Relaxed structures: Im-3m Na(110) on Pmmn Cu3Sn(100)

6 cells of Na(110) on 3 of Cu3Sn(100), with [1-1-3] along [01-1]; the film is strained by +4.5% and +0.4% in the plane and −2.5% along its normal. The learned potential PET-MAD placed the film on the substrate, for up to three pairs of terminations. DFT then relaxed up to 6 Å on each side of the interface, with the rest of the substrate held and the rest of the film rigid, and the same atoms of each slab alone.

The interface (Cu54Na24Sn18), relaxed in r2SCAN+rVV10:
96
Lattice="4.7566 5.4595 0 -9.5132 5.4595 0 0 0 35.84" pbc="T T F"
Sn -0.765 2.734 6.81
Sn -5.522 8.193 6.81
Sn -0.765 8.193 6.81
Cu -3.13 4.05 7.146
Cu 1.627 4.05 7.146
Cu -5.692 5.463 7.147
Cu -0.935 5.463 7.147
Cu 3.821 5.463 7.147
Cu -7.885 6.873 7.145
Cu -3.128 6.873 7.145
Cu 1.628 6.873 7.145
Cu -3.13 9.509 7.146
Cu -1.603 1.422 9.2
Cu -3.889 2.732 9.216
Cu 0.868 2.732 9.216
Cu -6.358 4.039 9.199
Cu -1.602 4.039 9.199
Cu 3.155 4.039 9.199
Sn -8.734 5.462 9.21
Sn -3.977 5.462 9.21
Sn 0.779 5.462 9.21
Cu -6.36 6.882 9.2
Cu -1.603 6.882 9.2
Cu -3.889 8.192 9.216
Cu -3.118 4.073 11.331
Cu 1.639 4.073 11.331
Cu -5.715 5.459 11.316
Cu -0.958 5.459 11.316
Cu 3.798 5.459 11.316
Cu -7.873 6.846 11.332
Cu -3.117 6.846 11.332
Cu 1.64 6.846 11.332
Cu -3.118 9.533 11.331
Sn -0.75 2.73 11.372
Sn -5.506 8.189 11.372
Sn -0.75 8.189 11.372
Cu -1.651 1.346 13.485
Cu -3.799 2.74 13.5
Cu 0.981 2.734 13.498
Cu -6.384 4.125 13.505
Cu -1.649 4.132 13.499
Cu 3.111 4.136 13.488
Sn -8.763 5.464 13.469
Sn -4.014 5.467 13.48
Sn 0.736 5.457 13.47
Cu -6.405 6.784 13.491
Cu -1.639 6.799 13.506
Cu -3.77 8.196 13.495
Sn -0.737 2.738 15.62
Cu -3.116 4.157 15.649
Cu 3.885 5.452 15.615
Cu 1.617 6.777 15.603
Sn -5.507 8.187 15.596
Cu -3.111 9.616 15.642
Cu 1.628 4.137 15.662
Cu -5.637 5.468 15.7
Cu -0.878 5.468 15.689
Cu -7.878 6.801 15.663
Cu -3.12 6.777 15.655
Sn -0.757 8.201 15.659
Cu -1.638 1.316 17.644
Cu -3.854 8.2 17.646
Cu -3.753 2.725 17.653
Cu 3.168 4.082 17.711
Cu 0.897 2.741 17.787
Cu -1.585 4.027 17.76
Cu -6.39 4.064 17.802
Cu -6.37 6.919 17.781
Cu -1.648 6.872 17.805
Sn -3.987 5.447 18.026
Sn -8.753 5.459 17.966
Sn 0.769 5.479 17.997
Na -4.63 2.9 20.248
Na -1.015 1.754 20.278
Na 2.241 3.706 20.38
Na -1.434 5.257 20.401
Na -6.739 5.618 20.419
Na -3.845 7.958 20.354
Na 1.296 6.452 23.224
Na -4.938 10.29 23.215
Na 0.307 2.992 23.393
Na -2.985 4.698 23.359
Na -1.861 8.338 23.37
Na -5.927 6.786 23.472
Na -1.562 2.037 26.26
Na -4.733 3.857 26.26
Na 2.402 3.857 26.26
Na -7.904 5.677 26.26
Na -0.769 5.677 26.26
Na -3.941 7.497 26.26
Na 0.42 2.951 29.142
Na -2.751 4.771 29.142
Na -5.922 6.591 29.142
Na 1.213 6.591 29.142
Na -1.958 8.41 29.142
Na -5.129 10.23 29.142

The strained slab of Im-3m Na(110) alone (Na24), relaxed in r2SCAN+rVV10:
24
Lattice="4.7566 5.4595 0 -9.5132 5.4595 0 0 0 22.4" pbc="T T F"
Na -1.558 2.024 6.911
Na -4.72 3.846 6.907
Na 2.416 3.839 6.9
Na -7.893 5.664 6.901
Na -0.756 5.662 6.903
Na -3.925 7.477 6.892
Na 0.431 2.931 9.738
Na -2.741 4.752 9.736
Na -5.908 6.575 9.733
Na 1.222 6.574 9.739
Na -1.955 8.397 9.736
Na -5.118 10.209 9.736
Na -1.548 2.018 12.625
Na -4.72 3.838 12.625
Na 2.415 3.838 12.625
Na -7.891 5.658 12.625
Na -0.756 5.658 12.625
Na -3.927 7.478 12.625
Na 0.434 2.933 15.508
Na -2.737 4.752 15.508
Na -5.909 6.572 15.508
Na 1.226 6.572 15.508
Na -1.945 8.392 15.508
Na -5.116 10.212 15.508
